Relaxed structures from a DFT study of anatase TiO2 with 1 Ce for Ti in 16 formula units; stress-free

They can include metastable forms, forms that only their symmetry keeps from distorting, and reference structures, such as a clean host or a free molecule. Many lattices were held, and may come from another functional. Learned potentials proposed many of the starting structures, and made any amorphous part.

A crystal, started in the anatase structure (CeTi15O32), relaxed in PBEsol with the lattice free:
{"group": "C2", "cell": {"a": 10.742, "b": 10.742, "c": 9.727, "beta": 90.14}, "sites": [["Ce", "2b", 0, 0.0058, 0.5], ["O", "4c", 0, 0.5063, 0.7054], ["O", "4c", 0.0004, 0.0064, 0.27], ["O", "4c", 0.001, 0.2584, 0.7971], ["O", "4c", 0.0013, 0.7547, 0.2034], ["O", "4c", 0.1236, 0.6303, 0.0432], ["O", "4c", 0.1237, 0.383, 0.9573], ["O", "4c", 0.1245, 0.3817, 0.545], ["O", "4c", 0.1249, 0.6311, 0.4553], ["O", "4c", 0.1265, 0.133, 0.0357], ["O", "4c", 0.1273, 0.8792, 0.9636], ["O", "4c", 0.1335, 0.1412, 0.4377], ["O", "4c", 0.1357, 0.872, 0.5613], ["O", "4c", 0.248, 0.5071, 0.2034], ["O", "4c", 0.2482, 0.5049, 0.7972], ["O", "4c", 0.2495, 0.2558, 0.7024], ["O", "4c", 0.2499, 0.255, 0.272], ["Ti", "2a", 0, 0.2611, 0], ["Ti", "2a", 0, 0.7544, 0], ["Ti", "2b", 0, 0.5062, 0.5], ["Ti", "4c", 0.1242, 0.1304, 0.2337], ["Ti", "4c", 0.1245, 0.6308, 0.2502], ["Ti", "4c", 0.1248, 0.3815, 0.7499], ["Ti", "4c", 0.1313, 0.8748, 0.7652], ["Ti", "4c", 0.2466, 0.5074, 0.0005], ["Ti", "4c", 0.2495, 0.2559, 0.4984]]}

A crystal, started in the anatase structure (CeTi15O32), relaxed in r2SCAN+rVV10 with the lattice free:
{"group": "C2", "cell": {"a": 10.756, "b": 10.756, "c": 9.711, "beta": 90.13}, "sites": [["Ce", "2b", 0, 0.0056, 0.5], ["O", "4c", 0.0002, 0.5063, 0.7058], ["O", "4c", 0.0002, 0.0064, 0.2689], ["O", "4c", 0.001, 0.2585, 0.7967], ["O", "4c", 0.0011, 0.7545, 0.2037], ["O", "4c", 0.1236, 0.6303, 0.0428], ["O", "4c", 0.1237, 0.3831, 0.9576], ["O", "4c", 0.1245, 0.3816, 0.5445], ["O", "4c", 0.1248, 0.6309, 0.4557], ["O", "4c", 0.1266, 0.1331, 0.0354], ["O", "4c", 0.1273, 0.8792, 0.9641], ["O", "4c", 0.1338, 0.1411, 0.4379], ["O", "4c", 0.1357, 0.8716, 0.5612], ["O", "4c", 0.2478, 0.507, 0.2037], ["O", "4c", 0.2483, 0.5049, 0.7968], ["O", "4c", 0.2497, 0.2558, 0.7027], ["O", "4c", 0.2498, 0.2551, 0.2711], ["Ti", "2a", 0, 0.2612, 0], ["Ti", "2a", 0, 0.7543, 0], ["Ti", "2b", 0, 0.5062, 0.5], ["Ti", "4c", 0.1244, 0.6308, 0.2503], ["Ti", "4c", 0.1245, 0.1308, 0.2335], ["Ti", "4c", 0.1249, 0.3815, 0.7498], ["Ti", "4c", 0.1312, 0.875, 0.7655], ["Ti", "4c", 0.2465, 0.5074, 0.0004], ["Ti", "4c", 0.2495, 0.2558, 0.4983]]}

A crystal, started in the anatase structure (CeTi15O32), relaxed in LDA with the lattice free:
{"group": "C2", "cell": {"a": 10.659, "b": 10.659, "c": 9.641, "beta": 90.03}, "sites": [["Ce", "2b", 0, 0.006, 0.5], ["O", "4c", 0.0001, 0.506, 0.2945], ["O", "4c", 0.0001, 0.0059, 0.2687], ["O", "4c", 0.0009, 0.258, 0.7965], ["O", "4c", 0.0011, 0.7542, 0.2035], ["O", "4c", 0.1236, 0.3825, 0.9571], ["O", "4c", 0.1236, 0.6296, 0.0429], ["O", "4c", 0.1248, 0.3813, 0.5442], ["O", "4c", 0.1249, 0.631, 0.4559], ["O", "4c", 0.1271, 0.1331, 0.0353], ["O", "4c", 0.1271, 0.8789, 0.9647], ["O", "4c", 0.1339, 0.1408, 0.4377], ["O", "4c", 0.1348, 0.8721, 0.5621], ["O", "4c", 0.2481, 0.5069, 0.2035], ["O", "4c", 0.2481, 0.5049, 0.7965], ["O", "4c", 0.2497, 0.7556, 0.7268], ["O", "4c", 0.2498, 0.2559, 0.7027], ["Ti", "2a", 0, 0.2596, 0], ["Ti", "2a", 0, 0.7527, 0], ["Ti", "2b", 0, 0.5061, 0.5], ["Ti", "4c", 0.1248, 0.3811, 0.7496], ["Ti", "4c", 0.1249, 0.6308, 0.2504], ["Ti", "4c", 0.1273, 0.1332, 0.2339], ["Ti", "4c", 0.1277, 0.8782, 0.766], ["Ti", "4c", 0.2466, 0.5061, 0], ["Ti", "4c", 0.2499, 0.256, 0.4971]]}
